Relaxed structures from a DFT study of the reaction Hf* + 2 Ga(CH3)3(g) → [2 Ga in Hf's place, with 2 CH3 adsorbed]* + Hf(CH3)4(g) at a top Hf atom (originally bonded to 6 O) on bare monoclinic HfO2(-111)

They can include metastable forms and reference structures, such as a clean host or a free molecule. Learned potentials proposed many of the starting structures, and made any amorphous part.

A slab (C2Ga2H6Hf35O72), relaxed in r2SCAN+rVV10 with the first 36 atoms held:
117
Lattice="11.8704 0 0 -4.9449 11.0328 0 0 0 27.5" pbc="T T F"
O 7.925 3.174 6
O 2.319 6.852 6
O -3.286 10.529 6
O 10.59 0.415 6.448
O 4.985 4.093 6.448
O -0.62 7.771 6.448
O 4.385 0.5 6.553
O -1.22 4.177 6.553
O 5.045 7.855 6.553
O 8.164 0.628 6.949
Hf 9.442 2.306 6.904
O 2.559 4.306 6.949
Hf 3.837 5.984 6.904
O -3.046 7.983 6.949
Hf -1.768 9.662 6.904
O 1.771 1.988 7.136
O 8.036 5.665 7.136
O 2.431 9.343 7.136
Hf 3.791 2.556 7.16
Hf -1.815 6.234 7.16
Hf 4.451 9.911 7.16
Hf 6.25 0.095 7.445
Hf 0.579 0.316 7.425
Hf 0.645 3.773 7.445
Hf 6.844 3.994 7.425
Hf 6.91 7.45 7.445
Hf 1.239 7.671 7.425
O 5.826 2.099 7.943
O 0.221 5.776 7.943
O 6.486 9.454 7.943
O -0.571 2.208 8.154
O 5.695 5.886 8.154
O 0.089 9.564 8.154
O 8.513 3.061 8.492
O 2.908 6.738 8.492
O -2.697 10.416 8.492
O 3.737 2.894 9.134
O -1.868 6.578 9.128
O 4.395 10.246 9.127
O 6.636 0.192 9.501
O 1.037 3.86 9.49
O 7.302 7.521 9.502
O 0.232 0.267 9.737
O 6.501 3.937 9.738
O 0.879 7.622 9.721
Hf 5.492 2.027 10.04
Hf -0.118 5.703 10.026
Hf 6.141 9.379 10.036
O 4.211 0.436 10.189
O -1.406 4.117 10.168
O 4.881 7.777 10.181
Hf -0.287 2.253 10.273
Hf 5.982 5.908 10.279
Hf 0.369 9.599 10.27
Hf 8.551 3.515 10.515
Hf 2.937 7.227 10.489
Hf -2.674 10.895 10.496
O 9.653 1.663 10.582
O 4.045 5.344 10.576
O -1.574 9.032 10.584
Hf 8.373 0.078 10.739
Hf 2.763 3.764 10.739
Hf -2.838 7.435 10.74
O 2.402 9.194 11.033
O 1.762 1.837 11.069
O 8.052 5.481 11.085
O 7.229 1.931 11.31
O 1.627 5.612 11.257
O -3.993 9.279 11.27
O 4.504 2.881 11.647
O -1.082 6.581 11.629
O 5.15 10.203 11.641
O -0.177 2.876 12.2
O 6.026 6.401 12.279
O 0.378 10.1 12.278
O 3.249 7.25 12.592
O -2.412 10.958 12.62
O 8.946 3.481 12.717
O 2.427 3.71 12.838
O -3.174 7.392 12.824
O 3.074 11.023 12.8
Hf 1.327 1.818 13.28
Hf 7.704 5.453 13.349
Hf 2.032 5.717 13.302
Hf 2.058 9.164 13.342
Hf -3.615 9.379 13.319
Hf 7.618 1.976 13.394
O 0.175 0.143 13.55
Hf 4.45 3.234 13.61
Ga -1.108 3.821 13.575
O 6.509 3.783 13.585
Hf -1.125 6.97 13.589
O 0.897 7.509 13.603
Hf 5.09 10.507 13.641
O 0.131 5.238 13.801
O 5.668 1.499 13.86
Hf 5.092 7.124 13.873
O 6.369 8.816 13.86
Hf -0.554 10.852 13.864
O 3.895 5.287 14.224
O -2.278 5.407 14.232
O -1.746 9.002 14.224
O 3.188 1.727 14.315
O 3.908 8.979 14.331
O 9.279 1.279 14.482
O -0.066 2.62 14.673
O 6.623 6.263 14.772
O 0.973 9.986 14.761
Ga 10.571 1.786 15.883
H 5.892 10.162 16.111
H 9.369 4.008 16.383
H -4.482 11.02 16.454
C 11.247 0.047 16.552
C 9.726 3.166 16.981
H 8.877 2.749 17.527
H 6.058 11.008 17.614
H -1.439 3.562 17.713

A slab (C2Ga2H6Hf35O72), relaxed in r2SCAN+rVV10 with the first 36 atoms held:
117
Lattice="11.8704 0 0 -4.9449 11.0328 0 0 0 27.5" pbc="T T F"
O 7.925 3.174 6
O 2.319 6.852 6
O -3.286 10.529 6
O 10.59 0.415 6.448
O 4.985 4.093 6.448
O -0.62 7.771 6.448
O 4.385 0.5 6.553
O -1.22 4.177 6.553
O 5.045 7.855 6.553
O 8.164 0.628 6.949
Hf 9.442 2.306 6.904
O 2.559 4.306 6.949
Hf 3.837 5.984 6.904
O -3.046 7.983 6.949
Hf -1.768 9.662 6.904
O 1.771 1.988 7.136
O 8.036 5.665 7.136
O 2.431 9.343 7.136
Hf 3.791 2.556 7.16
Hf -1.815 6.234 7.16
Hf 4.451 9.911 7.16
Hf 6.25 0.095 7.445
Hf 0.579 0.316 7.425
Hf 0.645 3.773 7.445
Hf 6.844 3.994 7.425
Hf 6.91 7.45 7.445
Hf 1.239 7.671 7.425
O 5.826 2.099 7.943
O 0.221 5.776 7.943
O 6.486 9.454 7.943
O -0.571 2.208 8.154
O 5.695 5.886 8.154
O 0.089 9.564 8.154
O 8.513 3.061 8.492
O 2.908 6.738 8.492
O -2.697 10.416 8.492
O 3.737 2.895 9.134
O -1.868 6.579 9.127
O 4.395 10.247 9.127
O 6.636 0.192 9.501
O 1.037 3.861 9.49
O 7.302 7.521 9.502
O 0.232 0.268 9.737
O 6.501 3.937 9.738
O 0.879 7.622 9.721
Hf 5.492 2.027 10.04
Hf -0.118 5.703 10.026
Hf 6.141 9.379 10.036
O 4.211 0.436 10.188
O -1.406 4.118 10.168
O 4.881 7.777 10.18
Hf -0.287 2.254 10.273
Hf 5.982 5.909 10.279
Hf 0.369 9.599 10.27
Hf 8.551 3.516 10.516
Hf 2.937 7.228 10.489
Hf -2.674 10.895 10.496
O 9.654 1.663 10.583
O 4.046 5.344 10.577
O -1.573 9.032 10.585
Hf 8.373 0.079 10.739
Hf 2.763 3.764 10.739
Hf -2.838 7.435 10.74
O 2.402 9.195 11.033
O 1.762 1.837 11.069
O 8.052 5.482 11.085
O 7.229 1.931 11.31
O 1.627 5.612 11.257
O -3.993 9.279 11.27
O 4.504 2.88 11.647
O -1.082 6.58 11.629
O 5.15 10.203 11.641
O -0.176 2.878 12.2
O 6.026 6.402 12.279
O 0.378 10.102 12.277
O 3.25 7.25 12.592
O -2.412 10.959 12.62
O 8.945 3.481 12.717
O 2.427 3.71 12.838
O -3.173 7.392 12.824
O 3.075 11.024 12.8
Hf 1.328 1.819 13.279
Hf 7.704 5.453 13.349
Hf 2.032 5.717 13.302
Hf 2.058 9.165 13.341
Hf -3.614 9.379 13.319
Hf 7.618 1.977 13.394
O 0.175 0.144 13.548
Hf 4.45 3.234 13.61
Ga -1.108 3.822 13.575
O 6.509 3.784 13.584
Hf -1.124 6.97 13.589
O 0.897 7.51 13.601
Hf 5.091 10.507 13.641
O 0.132 5.239 13.802
O 5.669 1.5 13.862
Hf 5.092 7.125 13.873
O 6.37 8.816 13.86
Hf -0.554 10.853 13.864
O 3.895 5.287 14.224
O -2.277 5.406 14.231
O -1.745 9.003 14.223
O 3.188 1.728 14.314
O 3.908 8.98 14.331
O 9.278 1.28 14.482
O -0.066 2.62 14.672
O 6.623 6.263 14.772
O 0.974 9.986 14.761
Ga 10.572 1.786 15.882
H 5.893 10.16 16.107
H 9.343 3.991 16.387
H -4.48 11.018 16.448
C 11.249 0.046 16.548
C 9.731 3.164 16.985
H 8.906 2.739 17.561
H 6.062 11.006 17.611
H -1.421 3.583 17.692
